Relaxed structures: F-43m BeTe(100) on Cmc21 Ca3Ti2O7(100)

2 cells of BeTe(100) on 1 of Ca3Ti2O7(100), with [001] along [010]; the film is strained by −3.7% and −4.3% in the plane and +3.3% along its normal. The learned potential PET-MAD placed the film on the substrate, for up to three pairs of terminations. DFT then relaxed up to 6 Å on each side of the interface, with the rest of the substrate held and the rest of the film rigid, and the same atoms of each slab alone.

The interface (14 Be, 12 Ca, 28 O, 14 Te and 8 Ti atoms), relaxed in r2SCAN+rVV10:
76
Lattice="5.3996 0 0 0 5.4357 0 0 0 51.2" pbc="T T F"
O 3.705 0.065 6.786
O 1.698 2.784 6.786
Ca 1.457 0.459 6.997
Ca 3.951 3.181 6.998
O 5.151 1.801 8.409
O 0.252 4.52 8.41
Ti 4.054 0.261 8.642
Ti 1.35 2.978 8.64
O 2.455 1.294 8.943
O 2.946 4.013 8.944
Ca 1.363 0.009 10.605
O 4.432 0.291 10.589
Ca 4.04 2.73 10.605
O 0.969 3.008 10.59
O 2.491 1.343 12.214
O 2.909 4.061 12.214
Ti 4.052 0.228 12.509
Ti 1.348 2.946 12.509
O 5.189 1.768 12.746
O 0.211 4.486 12.746
Ca 1.393 0.407 14.22
Ca 4.006 3.125 14.22
O 3.713 0.103 14.415
O 1.687 2.821 14.415
O 1.013 0.103 16.448
O 4.387 2.821 16.448
Ca 4.093 0.407 16.642
Ca 1.306 3.125 16.642
O 2.489 1.768 18.116
O 2.911 4.486 18.116
Ti 1.352 0.228 18.354
Ti 4.048 2.946 18.354
O 5.191 1.343 18.649
O 0.209 4.061 18.649
O 1.75 0.288 20.299
Ca 1.336 2.739 20.279
O 3.665 3.013 20.265
Ca 4.074 5.419 20.268
O 5.16 1.273 21.893
O 0.24 4.047 21.927
Ti 1.322 0.251 22.143
Ti 4.039 2.968 22.259
O 2.429 1.793 22.47
O 2.907 4.509 22.505
Ca 3.967 0.486 23.979
O 4.466 2.722 23.996
Ca 1.28 3.176 23.958
O 1.025 0.133 24.209
Be 0.932 0.41 25.68
Te 2.134 2.09 26.806
Te 4.642 4.691 26.859
Be 3.434 0.701 28.325
Be 0.687 3.372 28.282
Te 2.038 4.764 29.733
Te 4.755 2.054 29.776
Be 0.704 0.681 31.205
Be 3.39 3.419 31.2
Te 2.048 2.049 32.655
Te 4.748 4.767 32.655
Be 3.398 0.69 34.112
Be 0.698 3.408 34.112
Te 4.748 2.049 35.57
Te 2.048 4.767 35.57
Be 0.698 0.69 37.028
Be 3.398 3.408 37.028
Te 2.048 2.049 38.485
Te 4.748 4.767 38.485
Be 3.398 0.69 39.943
Be 0.698 3.408 39.943
Te 4.728 2.03 41.427
Te 2.057 4.777 41.379
Be 0.759 0.681 42.946
Be 3.39 3.472 42.946
Be 3.618 0.913 43.516
Te 1.966 2.182 44.41
Te 4.873 4.691 44.416

The strained slab of F-43m BeTe(100) alone (14 Be and 14 Te atoms), relaxed in r2SCAN+rVV10:
28
Lattice="5.3996 0 0 0 5.4357 0 0 0 30.72" pbc="T T F"
Te 2.194 2.134 6.519
Te 4.665 4.622 6.518
Be 0.957 0.434 7.271
Be 3.467 0.697 8.007
Be 0.695 3.344 8.008
Te 2.038 4.781 9.517
Te 4.763 2.037 9.553
Be 0.7 0.691 10.995
Be 3.413 3.395 10.986
Te 2.05 2.049 12.44
Te 4.75 4.767 12.44
Be 3.4 0.69 13.897
Be 0.7 3.408 13.897
Te 4.75 2.049 15.355
Te 2.05 4.767 15.355
Be 0.7 0.69 16.813
Be 3.4 3.408 16.813
Te 2.05 2.049 18.27
Te 4.75 4.767 18.27
Be 3.4 0.69 19.728
Be 0.7 3.408 19.728
Te 4.73 2.03 21.212
Te 2.059 4.777 21.165
Be 0.762 0.681 22.731
Be 3.392 3.472 22.731
Be 3.62 0.913 23.301
Te 1.968 2.182 24.195
Te 4.875 4.691 24.201

The interface (14 Be, 12 Ca, 28 O, 14 Te and 8 Ti atoms), relaxed in r2SCAN+rVV10:
76
Lattice="5.3996 0 0 0 5.4357 0 0 0 53.76" pbc="T T F"
O 3.705 0.065 6.596
O 1.698 2.784 6.596
Ca 1.457 0.459 6.807
Ca 3.951 3.181 6.808
O 5.151 1.801 8.219
O 0.252 4.52 8.22
Ti 4.054 0.261 8.452
Ti 1.35 2.978 8.45
O 2.455 1.294 8.752
O 2.946 4.013 8.753
Ca 1.363 0.009 10.414
O 4.432 0.291 10.399
Ca 4.04 2.73 10.415
O 0.969 3.008 10.4
O 2.491 1.343 12.024
O 2.909 4.061 12.024
Ti 4.052 0.228 12.318
Ti 1.348 2.946 12.318
O 5.189 1.768 12.556
O 0.211 4.486 12.556
Ca 1.393 0.407 14.03
Ca 4.006 3.125 14.03
O 3.713 0.103 14.225
O 1.687 2.821 14.225
O 1.013 0.103 16.258
O 4.387 2.821 16.258
Ca 4.093 0.407 16.452
Ca 1.306 3.125 16.452
O 2.489 1.768 17.926
O 2.911 4.486 17.926
Ti 1.352 0.228 18.164
Ti 4.048 2.946 18.164
O 5.191 1.343 18.459
O 0.209 4.061 18.459
Ca 4.065 0.004 20.07
O 1.735 0.29 20.087
Ca 1.329 2.718 20.072
O 3.662 3.012 20.089
O 5.155 1.306 21.72
O 0.241 4.021 21.723
Ti 1.346 0.263 22.034
Ti 4.038 2.987 22.027
O 2.446 1.814 22.261
O 2.95 4.53 22.274
Ca 4.142 0.479 23.686
Ca 1.24 3.173 23.678
O 0.989 0.083 23.885
O 4.404 2.781 23.89
Te 2.966 4.205 26.4
Be 3.977 3.213 28.177
Be 1.946 5.243 28.169
Te 2.95 1.518 29.499
Te 0.253 4.241 29.515
Be 4.316 0.183 30.977
Be 1.586 2.859 30.975
Te 0.25 1.522 32.435
Te 2.951 4.239 32.409
Be 1.601 0.163 33.871
Be 4.301 2.881 33.871
Te 2.951 1.522 35.329
Te 0.251 4.239 35.329
Be 4.301 0.163 36.787
Be 1.601 2.881 36.787
Te 0.251 1.522 38.245
Te 2.951 4.239 38.245
Be 1.601 0.163 39.702
Be 4.301 2.881 39.702
Te 2.951 1.522 41.16
Te 0.251 4.239 41.16
Be 4.279 0.184 42.612
Be 1.619 2.858 42.613
Te 0.248 1.521 44.085
Te 2.95 4.239 44.078
Be 4.661 3.246 45.402
Be 1.232 5.231 45.399
Te 0.238 4.248 47.19

The strained slab of F-43m BeTe(100) alone (14 Be and 14 Te atoms), relaxed in r2SCAN+rVV10:
28
Lattice="5.3996 0 0 0 5.4357 0 0 0 34.56" pbc="T T F"
Te 2.946 4.243 6.875
Be 3.944 3.241 8.653
Be 1.95 5.248 8.653
Te 2.946 1.527 9.989
Te 0.247 4.245 9.998
Be 4.313 0.188 11.466
Be 1.578 2.865 11.465
Te 0.245 1.527 12.924
Te 2.945 4.245 12.897
Be 1.594 0.167 14.359
Be 4.294 2.885 14.359
Te 2.944 1.526 15.817
Te 0.244 4.244 15.817
Be 4.294 0.167 17.274
Be 1.594 2.885 17.274
Te 0.244 1.526 18.732
Te 2.944 4.244 18.732
Be 1.594 0.167 20.19
Be 4.294 2.885 20.19
Te 2.944 1.526 21.647
Te 0.244 4.244 21.647
Be 4.272 0.188 23.1
Be 1.612 2.863 23.101
Te 0.241 1.526 24.572
Te 2.943 4.243 24.565
Be 4.654 3.25 25.889
Be 1.225 5.235 25.886
Te 0.231 4.252 27.677
